Relaxed structures: Fm-3m Co2MnSi(111) on I4/mmm In(101)

3 cells of Co2MnSi(111) on 4 of In(101), with [11-2] along [010]; the film is strained by −2.5% and −3.1% in the plane and +3.1% along its normal. The learned potential PET-MAD placed the film on the substrate, for up to three pairs of terminations. DFT then relaxed up to 6 Å on each side of the interface, with the rest of the substrate held and the rest of the film rigid, and the same atoms of each slab alone.

The interface (24 Co, 20 In, 12 Mn and 12 Si atoms), relaxed in r2SCAN+rVV10:
68
Lattice="6.614 0 0 3.307 5.7638 0 0 0 38.4" pbc="T T F"
In 1.653 1.05 6.739
In 4.96 1.05 6.739
In 3.307 3.932 6.739
In 6.614 3.932 6.739
In 3.307 0.064 9.446
In 6.614 0.064 9.446
In 4.961 2.946 9.446
In 8.268 2.946 9.446
In 3.307 1.969 12.077
In 6.614 1.969 12.077
In 4.96 4.851 12.077
In 8.267 4.851 12.077
In 4.896 1.265 14.601
In 3.352 3.877 14.724
In 6.665 4.032 14.821
In 1.61 1.102 14.86
In 9.031 5.583 16.992
In 3.893 2.985 17.777
In 6.589 4.421 17.823
In 1.294 1.376 17.85
Mn 4.986 1.079 19.521
Mn 8.318 3.248 19.647
Mn 4.774 5.029 19.64
Co 7.154 1.236 20.545
Co 7.087 5.039 20.548
Co 3.849 3.079 20.56
Si 2.726 1.193 21.229
Si 6.035 3.115 21.231
Si 9.331 5.05 21.25
Co 4.933 1.189 22.068
Co 8.239 3.123 22.096
Co 4.92 5.037 22.095
Mn 7.136 1.202 22.92
Mn 3.833 3.11 22.926
Mn 7.131 5.043 22.921
Co 2.728 1.197 23.742
Co 6.037 3.12 23.741
Co 9.342 5.041 23.736
Si 4.935 1.197 24.537
Si 8.242 3.12 24.545
Si 4.933 5.04 24.544
Co 7.14 1.198 25.349
Co 3.833 3.12 25.349
Co 7.14 5.041 25.349
Mn 2.731 1.198 26.178
Mn 6.037 3.12 26.178
Mn 9.345 5.041 26.178
Co 4.935 1.198 27.008
Co 8.242 3.12 27.008
Co 4.935 5.041 27.008
Si 7.14 1.198 27.837
Si 3.833 3.12 27.837
Si 7.14 5.041 27.837
Co 2.731 1.198 28.666
Co 6.037 3.12 28.666
Co 9.345 5.041 28.666
Mn 4.935 1.198 29.495
Mn 8.242 3.12 29.495
Mn 4.935 5.041 29.495
Co 7.14 1.198 30.324
Co 3.833 3.12 30.324
Co 7.14 5.041 30.324
Si 2.731 1.198 31.153
Si 6.037 3.12 31.153
Si 9.345 5.041 31.153
Co 4.935 1.198 31.982
Co 8.242 3.12 31.982
Co 4.935 5.041 31.982

The strained slab of Fm-3m Co2MnSi(111) alone (24 Co, 12 Mn and 12 Si atoms), relaxed in r2SCAN+rVV10:
48
Lattice="6.614 0 0 3.307 5.7638 0 0 0 25.6" pbc="T T F"
Mn 4.96 1.67 6.508
Mn 8.267 3.591 6.508
Mn 4.96 5.512 6.508
Co 7.171 1.67 7.543
Co 3.864 3.591 7.543
Co 7.171 5.512 7.543
Si 2.763 1.67 8.335
Si 6.07 3.592 8.335
Si 9.377 5.513 8.335
Co 4.969 1.671 9.092
Co 8.276 3.592 9.092
Co 4.969 5.513 9.092
Mn 7.176 1.671 9.953
Mn 3.869 3.593 9.953
Mn 7.176 5.514 9.953
Co 2.769 1.672 10.786
Co 6.076 3.594 10.786
Co 9.383 5.515 10.786
Si 4.975 1.673 11.576
Si 8.282 3.594 11.576
Si 4.975 5.515 11.576
Co 7.181 1.672 12.385
Co 3.874 3.594 12.385
Co 7.181 5.515 12.385
Mn 2.772 1.672 13.215
Mn 6.079 3.594 13.215
Mn 9.386 5.515 13.215
Co 4.976 1.672 14.044
Co 8.283 3.594 14.044
Co 4.976 5.515 14.044
Si 7.181 1.672 14.873
Si 3.874 3.594 14.873
Si 7.181 5.515 14.873
Co 2.772 1.672 15.702
Co 6.079 3.594 15.702
Co 9.386 5.515 15.702
Mn 4.976 1.672 16.531
Mn 8.283 3.594 16.531
Mn 4.976 5.515 16.531
Co 7.181 1.672 17.36
Co 3.874 3.594 17.36
Co 7.181 5.515 17.36
Si 2.772 1.672 18.189
Si 6.079 3.594 18.189
Si 9.386 5.515 18.189
Co 4.976 1.672 19.018
Co 8.283 3.594 19.018
Co 4.976 5.515 19.018

The interface (24 Co, 20 In, 12 Mn and 12 Si atoms), relaxed in r2SCAN+rVV10:
68
Lattice="6.614 0 0 3.307 5.7638 0 0 0 38.4" pbc="T T F"
In 1.653 1.05 6.786
In 4.96 1.05 6.786
In 3.307 3.932 6.786
In 6.614 3.932 6.786
In 3.307 0.064 9.494
In 6.614 0.064 9.494
In 4.961 2.946 9.494
In 8.268 2.946 9.494
In 3.307 1.969 12.125
In 6.614 1.969 12.125
In 4.96 4.851 12.125
In 8.267 4.851 12.125
In 3.317 3.912 14.497
In 1.602 1.042 14.895
In 4.934 1.016 14.901
In 6.597 3.933 14.949
In 3.131 3.855 17.295
In 5.108 0.444 17.881
In 1.806 1.495 17.907
In 5.82 3.842 17.926
Co 4.101 2.165 19.296
Co 7.847 3.852 19.29
Co 4.098 5.529 19.313
Mn 3.153 0.007 19.992
Mn 6.453 1.926 19.994
Mn 3.152 3.843 20.433
Co 5.332 0.043 20.983
Co 2.019 1.883 20.979
Co 5.407 3.85 20.977
Si 0.945 0 21.768
Si 4.253 1.925 21.756
Si 7.565 3.845 21.764
Co 3.151 0.004 22.549
Co 6.457 1.924 22.551
Co 3.153 3.843 22.692
Mn 5.348 0.017 23.419
Mn 2.04 1.907 23.417
Mn 5.381 3.846 23.416
Co 4.258 1.926 24.244
Co 4.258 5.762 24.247
Co 7.569 3.844 24.253
Si 3.158 0.002 25.039
Si 6.465 1.923 25.039
Si 3.158 3.844 25.039
Co 5.362 0.002 25.868
Co 2.055 1.923 25.868
Co 5.362 3.844 25.868
Mn 0.953 0.002 26.697
Mn 4.26 1.923 26.697
Mn 7.567 3.844 26.697
Co 3.158 0.002 27.527
Co 6.465 1.923 27.527
Co 3.158 3.844 27.527
Si 5.362 0.002 28.356
Si 2.055 1.923 28.356
Si 5.362 3.844 28.356
Co 0.953 0.002 29.185
Co 4.26 1.923 29.185
Co 7.567 3.844 29.185
Mn 3.158 0.002 30.014
Mn 6.465 1.923 30.014
Mn 3.158 3.844 30.014
Co 5.362 0.002 30.843
Co 2.055 1.923 30.843
Co 5.362 3.844 30.843
Si 0.953 0.002 31.672
Si 4.26 1.923 31.672
Si 7.567 3.844 31.672

The strained slab of Fm-3m Co2MnSi(111) alone (24 Co, 12 Mn and 12 Si atoms), relaxed in r2SCAN+rVV10:
48
Lattice="6.614 0 0 3.307 5.7638 0 0 0 25.6" pbc="T T F"
Co 4.218 1.471 6.701
Co 7.525 3.393 6.701
Co 4.218 5.314 6.701
Mn 6.427 1.472 7.529
Mn 3.12 3.393 7.529
Mn 6.427 5.314 7.529
Co 2.02 1.472 8.329
Co 5.327 3.393 8.329
Co 8.634 5.314 8.329
Si 4.226 1.471 9.108
Si 7.533 3.392 9.108
Si 4.226 5.314 9.108
Co 6.432 1.471 9.959
Co 3.125 3.392 9.959
Co 6.432 5.313 9.959
Mn 2.025 1.471 10.763
Mn 5.332 3.392 10.763
Mn 8.639 5.313 10.763
Co 4.233 1.471 11.595
Co 7.54 3.392 11.595
Co 4.233 5.313 11.595
Si 6.439 1.471 12.385
Si 3.132 3.392 12.385
Si 6.439 5.313 12.385
Co 2.03 1.471 13.215
Co 5.336 3.392 13.215
Co 8.643 5.313 13.215
Mn 4.234 1.471 14.044
Mn 7.541 3.392 14.044
Mn 4.234 5.313 14.044
Co 6.439 1.471 14.873
Co 3.132 3.392 14.873
Co 6.439 5.313 14.873
Si 2.03 1.471 15.702
Si 5.336 3.392 15.702
Si 8.643 5.313 15.702
Co 4.234 1.471 16.531
Co 7.541 3.392 16.531
Co 4.234 5.313 16.531
Mn 6.439 1.471 17.36
Mn 3.132 3.392 17.36
Mn 6.439 5.313 17.36
Co 2.03 1.471 18.189
Co 5.336 3.392 18.189
Co 8.643 5.313 18.189
Si 4.234 1.471 19.018
Si 7.541 3.392 19.018
Si 4.234 5.313 19.018

The interface (24 Co, 20 In, 12 Mn and 12 Si atoms), relaxed in r2SCAN+rVV10:
68
Lattice="6.614 0 0 3.307 5.7638 0 0 0 38.4" pbc="T T F"
In 1.653 1.05 6.504
In 4.96 1.05 6.504
In 3.307 3.932 6.504
In 6.614 3.932 6.504
In 3.307 0.064 9.211
In 6.614 0.064 9.211
In 4.961 2.946 9.211
In 8.268 2.946 9.211
In 3.307 1.969 11.842
In 6.614 1.969 11.842
In 4.96 4.851 11.842
In 8.267 4.851 11.842
In 1.715 0.915 14.472
In 6.547 3.946 14.464
In 3.317 3.972 14.62
In 4.986 1.075 14.677
In 8.057 2.751 16.82
In 6.615 0.178 17.502
In 4.317 2.59 17.532
In 6.507 5.169 17.531
Si 4.68 0.674 19.642
Si 7.988 2.608 19.596
Si 4.681 4.521 19.636
Co 6.882 0.672 20.222
Co 3.594 2.603 20.236
Co 6.882 4.535 20.248
Mn 2.472 0.694 20.985
Mn 5.802 2.603 20.985
Mn 9.091 4.514 20.985
Co 4.691 0.684 21.941
Co 7.995 2.603 21.935
Co 4.688 4.527 21.939
Si 6.894 0.682 22.724
Si 3.59 2.605 22.716
Si 6.894 4.528 22.716
Co 2.488 0.685 23.499
Co 5.794 2.608 23.5
Co 9.099 4.525 23.499
Mn 4.695 0.686 24.358
Mn 8 2.606 24.356
Mn 4.692 4.529 24.357
Co 6.901 0.686 25.155
Co 3.594 2.607 25.155
Co 6.901 4.529 25.155
Si 2.492 0.686 25.984
Si 5.799 2.607 25.984
Si 9.106 4.529 25.984
Co 4.696 0.686 26.813
Co 8.003 2.607 26.813
Co 4.697 4.529 26.813
Mn 6.901 0.686 27.642
Mn 3.594 2.607 27.642
Mn 6.901 4.529 27.642
Co 2.492 0.686 28.472
Co 5.799 2.607 28.472
Co 9.106 4.529 28.472
Si 4.696 0.686 29.301
Si 8.003 2.607 29.301
Si 4.697 4.529 29.301
Co 6.901 0.686 30.13
Co 3.594 2.607 30.13
Co 6.901 4.529 30.13
Mn 2.492 0.686 30.959
Mn 5.799 2.607 30.959
Mn 9.106 4.529 30.959
Co 4.696 0.686 31.788
Co 8.003 2.607 31.788
Co 4.697 4.529 31.788

The strained slab of Fm-3m Co2MnSi(111) alone (24 Co, 12 Mn and 12 Si atoms), relaxed in r2SCAN+rVV10:
48
Lattice="6.614 0 0 3.307 5.7638 0 0 0 25.6" pbc="T T F"
Si 4.693 0.706 6.87
Si 8 2.627 6.87
Si 4.693 4.549 6.87
Co 6.899 0.706 7.556
Co 3.592 2.628 7.556
Co 6.899 4.549 7.556
Mn 2.492 0.707 8.181
Mn 5.799 2.628 8.181
Mn 9.106 4.549 8.181
Co 4.699 0.707 9.181
Co 8.006 2.628 9.181
Co 4.699 4.549 9.181
Si 6.905 0.708 9.945
Si 3.598 2.629 9.945
Si 6.905 4.55 9.945
Co 2.496 0.709 10.728
Co 5.803 2.63 10.728
Co 9.11 4.551 10.728
Mn 4.703 0.71 11.591
Mn 8.01 2.631 11.591
Mn 4.703 4.553 11.591
Co 6.91 0.711 12.385
Co 3.604 2.632 12.385
Co 6.91 4.554 12.385
Si 2.501 0.711 13.215
Si 5.808 2.632 13.215
Si 9.115 4.554 13.215
Co 4.706 0.711 14.044
Co 8.013 2.632 14.044
Co 4.706 4.554 14.044
Mn 6.91 0.711 14.873
Mn 3.604 2.632 14.873
Mn 6.91 4.554 14.873
Co 2.501 0.711 15.702
Co 5.808 2.632 15.702
Co 9.115 4.554 15.702
Si 4.706 0.711 16.531
Si 8.013 2.632 16.531
Si 4.706 4.554 16.531
Co 6.91 0.711 17.36
Co 3.604 2.632 17.36
Co 6.91 4.554 17.36
Mn 2.501 0.711 18.189
Mn 5.808 2.632 18.189
Mn 9.115 4.554 18.189
Co 4.706 0.711 19.018
Co 8.013 2.632 19.018
Co 4.706 4.554 19.018
